Relaxed structures: P-3m1 SiTe2(10-10) on C2/m Al2O3(100)

3 cells of SiTe2(10-10) on 5 of Al2O3(100), with [1-213] along [02-1]; the film is strained by +4.0% and +1.7% in the plane and −1.4% along its normal. The learned potential PET-MAD placed the film on the substrate, for up to three pairs of terminations. DFT then relaxed up to 6 Å on each side of the interface, with the rest of the substrate held and the rest of the film rigid, and the same atoms of each slab alone.

The interface (80 Al, 120 O, 12 Si and 24 Te atoms), relaxed in r2SCAN+rVV10:
236
Lattice="-5.8057 5.6097 0 -8.7086 -5.6097 0 0 0 50.4" pbc="T T F"
O -7.257 -4.471 6.782
O -13.063 -1.299 6.806
O -10.161 -1.299 6.806
O -7.258 -1.299 6.806
O -4.355 -1.299 6.806
O -10.16 1.139 6.782
O -7.257 1.139 6.782
O -4.354 1.139 6.782
O -1.451 1.139 6.782
O -7.258 4.311 6.806
Al -11.611 -0.076 7.04
Al -8.708 -0.076 7.04
Al -5.805 -0.076 7.04
Al -2.902 -0.076 7.04
Al -5.805 5.534 7.04
Al -10.159 -2.891 7.62
Al -7.256 -2.891 7.62
Al -10.159 2.719 7.62
Al -7.256 2.719 7.62
Al -4.353 2.719 7.62
O -8.708 -2.907 8.635
O -5.805 -2.907 8.635
O -8.708 2.703 8.635
O -5.805 2.703 8.635
O -2.902 2.703 8.635
O -11.611 -0.051 8.859
O -8.708 -0.051 8.859
O -5.805 -0.051 8.859
O -2.902 -0.051 8.859
O -5.805 5.559 8.859
Al -13.062 -0.087 9.826
Al -10.159 -0.087 9.826
Al -7.256 -0.087 9.826
Al -4.354 -0.087 9.826
Al -1.451 -0.087 9.826
Al -8.708 -2.812 10.517
Al -5.805 -2.812 10.517
Al -8.708 2.798 10.517
Al -5.805 2.798 10.517
Al -2.902 2.798 10.517
O -10.159 -1.645 10.609
O -7.256 -1.645 10.609
O -4.354 -1.645 10.609
O -7.256 3.965 10.609
O -4.354 3.965 10.609
O -10.159 -4.156 10.715
O -7.256 -4.156 10.715
O -10.159 1.454 10.715
O -7.256 1.454 10.715
O -4.353 1.454 10.715
O -8.709 -2.974 12.463
O -5.806 -2.974 12.463
O -8.709 2.636 12.463
O -5.806 2.636 12.463
O -2.903 2.636 12.463
O -8.709 -5.504 12.591
Al -7.257 -4.326 12.633
O -11.611 0.106 12.591
O -8.709 0.106 12.591
O -5.806 0.106 12.591
O -2.903 0.106 12.591
Al -10.16 1.284 12.633
Al -7.257 1.284 12.633
Al -4.354 1.284 12.633
Al -1.451 1.284 12.633
Al -11.611 -1.447 13.401
Al -8.709 -1.447 13.401
Al -5.806 -1.447 13.401
Al -2.903 -1.448 13.401
Al -5.806 4.162 13.401
O -10.16 -1.497 14.383
O -7.257 -1.497 14.383
O -4.354 -1.497 14.383
O -7.257 4.113 14.383
O -4.354 4.113 14.383
O -10.16 -4.204 14.492
O -7.257 -4.204 14.492
O -10.16 1.406 14.492
O -7.257 1.406 14.492
O -4.354 1.406 14.492
Al -8.709 -4.253 15.473
Al -11.611 1.357 15.473
Al -8.709 1.357 15.473
Al -5.806 1.357 15.473
Al -2.903 1.357 15.473
Al -13.063 -1.375 16.241
Al -10.16 -1.375 16.241
Al -7.257 -1.375 16.241
Al -4.354 -1.375 16.241
Al -7.257 4.235 16.241
O -11.611 -0.197 16.283
O -8.709 -0.197 16.283
O -5.806 -0.197 16.283
O -2.903 -0.197 16.283
O -5.806 5.413 16.283
O -11.611 -2.727 16.411
O -8.709 -2.727 16.411
O -5.806 -2.727 16.411
O -8.709 2.883 16.411
O -5.806 2.883 16.411
O -10.16 -1.549 18.165
O -7.257 -1.549 18.165
O -4.354 -1.549 18.165
O -7.257 4.061 18.165
O -4.354 4.061 18.165
O -10.16 -4.079 18.293
O -7.257 -4.079 18.293
Al -8.709 -2.901 18.335
Al -5.806 -2.901 18.335
O -10.16 1.531 18.293
O -7.257 1.531 18.293
O -4.354 1.531 18.293
Al -8.709 2.709 18.335
Al -5.806 2.709 18.335
Al -2.903 2.709 18.335
Al -13.063 -0.022 19.103
Al -10.16 -0.022 19.103
Al -7.257 -0.022 19.103
Al -4.354 -0.022 19.103
Al -1.451 -0.022 19.103
O -11.611 -0.072 20.084
O -8.709 -0.072 20.084
O -5.806 -0.072 20.084
O -2.903 -0.072 20.084
O -5.806 5.538 20.084
O -11.611 -2.778 20.193
O -8.709 -2.779 20.193
O -5.806 -2.779 20.193
O -8.709 2.831 20.193
O -5.806 2.831 20.193
Al -10.16 -2.828 21.175
Al -7.257 -2.828 21.175
Al -10.16 2.782 21.175
Al -7.257 2.782 21.175
Al -4.354 2.782 21.175
Al -8.709 -5.559 21.943
Al -11.611 0.05 21.943
Al -8.709 0.05 21.943
Al -5.806 0.05 21.943
Al -2.903 0.05 21.943
O -7.257 -4.381 21.985
O -10.16 1.228 21.985
O -7.257 1.228 21.985
O -4.354 1.228 21.985
O -1.451 1.228 21.985
O -13.063 -1.302 22.113
O -10.16 -1.302 22.113
O -7.257 -1.302 22.113
O -4.354 -1.302 22.113
O -7.257 4.308 22.113
O -11.613 -0.12 23.874
O -8.711 -0.124 23.868
O -5.807 -0.127 23.867
O -2.901 -0.125 23.867
O -5.804 5.489 23.873
O -11.611 -2.631 23.985
O -8.709 -2.638 23.989
O -5.808 -2.639 23.993
O -8.709 2.975 23.983
O -5.806 2.979 23.983
Al -10.16 -1.466 24.061
Al -7.26 -1.469 24.058
Al -4.354 -1.469 24.058
Al -7.258 4.145 24.062
Al -4.354 4.147 24.062
Al -8.702 -4.194 24.776
Al -11.616 1.415 24.782
Al -8.714 1.417 24.762
Al -5.809 1.418 24.751
Al -2.899 1.418 24.756
O -10.158 1.379 25.741
O -7.258 1.383 25.722
O -4.356 1.381 25.716
O -1.453 1.375 25.732
O -7.259 -4.232 25.757
O -13.065 -1.369 25.95
O -10.161 -1.368 25.945
O -7.264 -1.371 25.94
O -4.349 -1.371 25.94
O -7.258 4.239 25.949
Al -5.806 -1.393 26.936
Al -11.61 -1.384 26.959
Al -8.711 -1.388 26.958
Al -2.904 -1.392 26.962
Al -5.808 4.223 26.961
Al -7.262 1.407 27.538
Al -4.355 1.411 27.524
Al -1.455 1.405 27.549
Al -7.255 -4.202 27.594
Al -10.156 1.403 27.565
O -8.717 -5.427 27.815
O -8.721 -2.973 27.775
O -5.801 -2.97 27.767
O -11.604 0.184 27.813
O -8.702 0.185 27.801
O -5.811 0.188 27.773
O -2.913 0.187 27.801
O -8.702 2.63 27.775
O -5.805 2.63 27.772
O -2.905 2.627 27.753
Te -4.729 -0.994 30.558
Te -4.203 3.528 30.917
Te -7.583 -3.745 31.007
Te -2.432 -0.264 31.863
Si -5.567 -2.697 32.185
Si -12.31 -0.051 32.277
Te -9.933 0.816 32.451
Si -3.316 1.933 32.67
Te -10.081 -2.599 33.76
Te -6.322 -1.803 34.447
Te -5.186 1.722 34.386
Te -13.261 -0.091 34.634
Si -11.894 -2.189 35.736
Si -11.126 1.537 35.74
Si -4.278 -0.332 35.862
Te -9.954 -0.684 36.789
Te -2.213 1.186 36.789
Te -8.986 3.056 36.789
Te -6.833 -3.674 37.879
Te -5.865 0.065 37.879
Te -4.897 3.805 37.879
Si -4.86 -2.268 38.943
Si -11.633 -0.398 38.943
Si -3.892 1.472 38.943
Te -10.253 -2.47 39.959
Te -2.512 -0.601 39.959
Te -9.285 1.269 39.959
Te -6.427 -2.259 41.199
Te -13.2 -0.389 41.199
Te -5.459 1.481 41.199
Si -11.2 -1.597 42.146
Si -3.458 0.273 42.146
Si -10.232 2.142 42.146
Te -3.298 -1.76 43.658
Te -10.071 0.11 43.658
Te -2.33 1.98 43.658

The strained slab of P-3m1 SiTe2(10-10) alone (12 Si and 24 Te atoms), relaxed in r2SCAN+rVV10:
36
Lattice="-5.8057 5.6097 0 -8.7086 -5.6097 0 0 0 26.88" pbc="T T F"
Te -4.731 -1.042 6.837
Te -4.112 3.53 7.184
Te -7.563 -3.751 7.322
Te -2.478 -0.285 8.207
Si -5.589 -2.688 8.513
Si -12.307 -0.051 8.593
Te -9.95 0.842 8.909
Si -3.338 1.931 8.981
Te -10.107 -2.612 10.084
Te -6.376 -1.752 10.746
Te -5.235 1.756 10.675
Te -13.324 -0.106 10.92
Si -11.957 -2.181 12.036
Si -11.18 1.549 12.025
Si -4.352 -0.322 12.152
Te -10.023 -0.673 13.083
Te -2.282 1.197 13.083
Te -9.056 3.067 13.083
Te -6.903 -3.663 14.173
Te -5.935 0.077 14.173
Te -4.967 3.817 14.173
Si -4.93 -2.257 15.237
Si -11.703 -0.387 15.237
Si -3.962 1.483 15.237
Te -10.323 -2.459 16.253
Te -2.582 -0.589 16.253
Te -9.355 1.281 16.253
Te -6.497 -2.247 17.493
Te -13.27 -0.377 17.493
Te -5.529 1.493 17.493
Si -11.269 -1.586 18.44
Si -3.528 0.284 18.44
Si -10.302 2.154 18.44
Te -3.368 -1.748 19.952
Te -10.141 0.121 19.952
Te -2.4 1.991 19.952
